Relaxed surfaces of MgMoO4 (C2/m)

Miller indices refer to the conventional cell with roughly a = 10.2 Å, b = 9.2 Å, c = 7.0 Å, beta = 105.9°. A slab's termination, or an adsorbate's site, needn't be the most stable one. Unless it was free, the lattice is the bulk crystal's, which may come from another functional.

A (110) slab with H2O added as an adsorbate (H2Mg8Mo8O33), relaxed in r2SCAN with the first 34 atoms held:
51
Lattice="6.927 0 0 -1.5394 6.8708 0 0 0 26.578" pbc="T T F"
O 1.452 0.764 6.186
O 5.157 5.335 6.349
O 0.257 3.588 6.374
O 5.554 1.29 6.494
O 3.099 3 6.584
Mg 0.293 5.675 6.617
O 2.312 5.893 6.566
Mg 5.118 3.264 6.75
Mo 1.504 2.361 6.926
Mo 3.9 6.479 7.016
O 1.248 2.158 8.645
O 0.418 5.822 8.601
O 4.81 3.432 8.718
O 4.144 6.459 8.742
Mo 0.722 5.822 10.311
Mo 4.602 3.06 10.404
O 5.873 1.815 10.711
Mg 1.005 2.177 10.692
O 3.041 2.35 10.671
O 2.306 6.406 10.694
Mg 4.312 6.622 10.765
O 0.611 4.163 10.883
O 1.032 0.072 11.093
O 4.608 4.647 11.255
O 0.78 2.224 12.823
O 4.356 6.799 12.985
O 4.777 2.708 13.196
Mg 1.075 0.249 13.313
O 3.082 0.465 13.384
O 2.347 4.521 13.407
Mg 4.382 4.694 13.386
O -0.485 5.056 13.367
Mo 0.785 3.811 13.674
Mo 4.666 1.048 13.767
O 1.197 0.38 15.319
O 0.592 3.442 15.364
O 4.103 4.72 15.411
O 4.964 1.055 15.483
Mo 1.468 0.388 17.039
Mo 3.875 4.498 17.127
Mg 0.278 3.613 17.318
O 3.054 0.998 17.454
Mg 5.093 1.224 17.538
O 2.29 3.859 17.531
O -0.138 5.588 17.612
O 0.243 1.544 17.727
O 5.149 3.313 17.655
O 3.965 6.083 17.886
H 4.977 0.159 19.732
O 4.816 1.111 19.677
H 3.867 1.211 19.812
